Relaxed crystal structures

Fe2GaVO6 (R3), relaxed in HSE06:
{"group": "R3", "cell": {"a": 5.034, "c": 13.666}, "sites": [["Fe", "3a", 0, 0, 0.357], ["Fe", "3a", 0, 0, 0.6413], ["V", "3a", 0, 0, 0.1473], ["Ga", "3a", 0, 0, 0.8503], ["O", "9b", 0.3074, 0.0037, 0.2455], ["O", "9b", 0.6952, 0.9975, 0.7479]]}

Fe2GaVO6 (Pna21), relaxed in r2SCAN+U:
{"group": "Pna2_1", "cell": {"a": 5.126, "b": 8.731, "c": 9.457}, "sites": [["Fe", "4a", 0.1851, 0.1542, 0.5807], ["Fe", "4a", 0.6745, 0.0321, 0.795], ["Ga", "4a", 0.1785, 0.1518, -0.0026], ["V", "4a", 0.8126, 0.1624, 0.3044], ["O", "4a", 0.9696, 0.3254, 0.4265], ["O", "4a", 0.5117, 0.4883, 0.4297], ["O", "4a", 0.6586, 0.9982, 0.2009], ["O", "4a", 0.161, 0.1605, 0.1936], ["O", "4a", 0.842, 0.1684, 0.6714], ["O", "4a", 0.5159, 0.1702, 0.938]]}
